Relaxed structures: Zn0.5Cd0.5Se/Cd0.125Mg0.875S0.3125Se0.6875 on InP(001)

Each layer is strained to the substrate's lattice, and an alloy is one quasirandom cell.

Bulk Cd0.125Mg0.875S0.3125Se0.6875, strained in its (001) plane (2 Cd, 14 Mg, 5 S and 11 Se atoms), relaxed in r2SCAN+rVV10:
32
Lattice="8.3226 0 0 0 8.3226 0 0 0 11.6737" pbc="T T T"
Mg 8.262 4.115 0.745
Mg 0.001 0.054 0.81
Cd 4.213 4.185 0.813
Mg 4.162 8.309 0.905
Se 2.003 4.173 2.249
S 6.324 4.17 2.247
S 2.057 8.313 2.203
S 6.269 8.32 2.201
Mg 6.255 2.077 3.54
Mg 2.08 2.012 3.593
Mg 2.017 6.313 3.641
Mg 6.311 6.252 3.585
Se 4.18 2.073 5.043
Se 4.174 6.249 5.035
S 8.315 6.257 5.039
Se 8.315 2.061 5.056
Mg 0.015 4.223 6.438
Mg 4.149 0.001 6.542
Mg 4.157 4.159 6.534
Mg 0 8.253 6.472
Se 2.049 0.008 8.015
Se 2.055 4.152 8.015
Se 6.275 4.198 7.973
Se 6.262 8.27 7.967
Mg 1.987 2.079 9.543
Cd 6.311 2.063 9.54
Mg 2.067 6.242 9.496
Mg 6.256 6.243 9.496
Se 4.11 2.01 11.006
Se 4.169 6.324 10.96
Se 8.317 6.259 11.011
S 0.045 2.069 11.062

A superlattice of the two layers (15 Cd, 21 Mg, 9 S, 39 Se and 12 Zn atoms), relaxed in r2SCAN:
96
Lattice="8.3226 0 0 0 8.3226 0 0 0 35.1139" pbc="T T T"
Cd 0.028 4.209 0.697
Cd 4.137 4.156 0.744
Zn 0.017 8.28 0.716
Cd 4.156 0.004 0.787
Se 6.381 0.081 2.2
Se 6.258 4.069 2.301
Se 1.954 8.303 2.263
Se 2.069 4.175 2.385
Zn 2.041 2.043 3.66
Zn 6.299 2.045 3.674
Zn 2.046 6.276 3.7
Cd 6.288 6.271 3.75
Se 4.163 1.959 4.956
Se 0.015 2.079 5.097
Se 4.036 6.349 5.123
Se 0.138 6.238 5.246
Zn 0.038 0.042 6.515
Zn 4.123 0.047 6.503
Zn 0.039 4.114 6.524
Cd 4.113 4.099 6.519
Se 6.242 0.008 7.79
Se 2.081 0.128 7.92
Se 6.356 4.161 7.922
Se 1.956 4.046 8.055
Zn 2.047 2.043 9.47
Cd 6.299 2.037 9.485
Cd 2.037 6.293 9.458
Cd 6.298 6.295 9.473
Se 4.048 2.078 10.875
Se 0.135 1.951 11.022
Se 4.162 6.237 11.011
Se 0.011 6.361 11.161
Zn 0.053 0.04 12.582
Cd 4.096 0.042 12.557
Cd 0.051 4.111 12.554
Cd 4.098 4.11 12.558
Se 6.342 0.144 13.956
Se 1.972 0.005 14.137
Se 6.236 4.038 14.092
Se 2.076 4.157 14.254
Zn 6.266 2.045 15.506
Zn 2.047 6.271 15.548
Cd 6.271 6.297 15.451
Zn 2.051 2.051 15.554
Se 4.177 1.979 16.855
Se 8.299 2.055 16.926
Se 4.076 6.337 16.924
Se 0.078 6.265 17.01
Cd 4.198 4.146 18.379
Mg 8.261 4.141 18.407
Mg 0.004 0.019 18.49
Mg 4.15 0.007 18.511
S 6.247 8.311 19.834
S 2.069 0.002 19.851
Se 2.018 4.153 19.882
S 6.295 4.172 19.867
Mg 6.247 2.075 21.17
Mg 6.298 6.249 21.222
Mg 2.072 2.009 21.254
Mg 2.019 6.308 21.267
Se 4.18 2.07 22.685
Se 8.299 2.066 22.698
Se 4.165 6.249 22.673
S 8.313 6.255 22.663
Mg 0.01 4.232 24.086
Mg 0.002 8.249 24.107
Mg 4.144 4.16 24.164
Mg 4.15 8.321 24.18
Se 6.262 4.209 25.601
Se 6.262 8.264 25.602
Se 2.05 0.007 25.652
Se 2.052 4.154 25.65
Mg 2.069 6.242 27.137
Mg 6.249 6.242 27.14
Mg 1.998 2.081 27.181
Cd 6.3 2.071 27.164
Se 8.315 6.249 28.63
Se 4.166 6.306 28.605
Se 4.111 2.027 28.658
S 0.046 2.074 28.68
Mg 8.262 4.114 30.044
Mg 0.005 0.049 30.083
Cd 4.206 4.189 30.181
Mg 4.17 8.304 30.2
S 2.05 8.307 31.474
S 6.288 8.32 31.48
Se 1.967 4.193 31.592
S 6.355 4.176 31.583
Mg 6.294 2.055 32.846
Mg 2.055 1.99 32.875
Mg 6.362 6.285 32.902
Mg 1.98 6.356 32.972
Se 4.175 2.066 34.256
Se 4.184 6.257 34.264
Se 0.014 1.961 34.394
S 8.315 6.379 34.421
